Relaxed crystal structures

Cs4Au3Cl (I4/mmm), relaxed in r2SCAN:
{"group": "I4/mmm", "cell": {"a": 7.215, "c": 14.449}, "sites": [["Cs", "4c", 0, 0.5, 0], ["Cs", "4e", 0, 0, 0.2585], ["Au", "2a", 0, 0, 0], ["Au", "4d", 0, 0.5, 0.25], ["Cl", "2b", 0, 0, 0.5]]}

CsTlCl2 (Fm-3m), relaxed in r2SCAN:
{"group": "Fm-3m", "cell": {"a": 8.003}, "sites": [["Cs", "4a", 0, 0, 0], ["Tl", "4b", 0.5, 0.5, 0.5], ["Cl", "8c", 0.25, 0.25, 0.25]]}

Cs2AuCl (Fm-3m), relaxed in r2SCAN:
{"group": "Fm-3m", "cell": {"a": 8.459}, "sites": [["Au", "4a", 0, 0, 0], ["Cl", "4b", 0.5, 0.5, 0.5], ["Cs", "8c", 0.25, 0.25, 0.25]]}

Cs4AuCl3 (Im-3m), relaxed in r2SCAN:
{"group": "Im-3m", "cell": {"a": 8.372}, "sites": [["Au", "2a", 0, 0, 0], ["Cl", "6b", 0, 0.5, 0.5], ["Cs", "8c", 0.25, 0.25, 0.25]]}

Cs4AgCl3 (Pm-3m), relaxed in r2SCAN:
{"group": "Pm-3m", "cell": {"a": 7.14}, "sites": [["Ag", "1a", 0, 0, 0], ["Cl", "3c", 0, 0.5, 0.5], ["Cs", "3d", 0.5, 0, 0], ["Cs", "1b", 0.5, 0.5, 0.5]]}

Cs3RbAuCl3 (Pm-3m), relaxed in r2SCAN:
{"group": "Pm-3m", "cell": {"a": 6.994}, "sites": [["Au", "1a", 0, 0, 0], ["Cl", "3c", 0, 0.5, 0.5], ["Cs", "3d", 0.5, 0, 0], ["Rb", "1b", 0.5, 0.5, 0.5]]}

Cs4AgBr2Cl (P4/mmm), relaxed in r2SCAN:
{"group": "P4/mmm", "cell": {"a": 7.309, "c": 7.309}, "sites": [["Ag", "1a", 0, 0, 0], ["Cl", "1c", 0.5, 0.5, 0], ["Br", "2e", 0, 0.5, 0.5], ["Cs", "2f", 0, 0.5, 0], ["Cs", "1b", 0, 0, 0.5], ["Cs", "1d", 0.5, 0.5, 0.5]]}
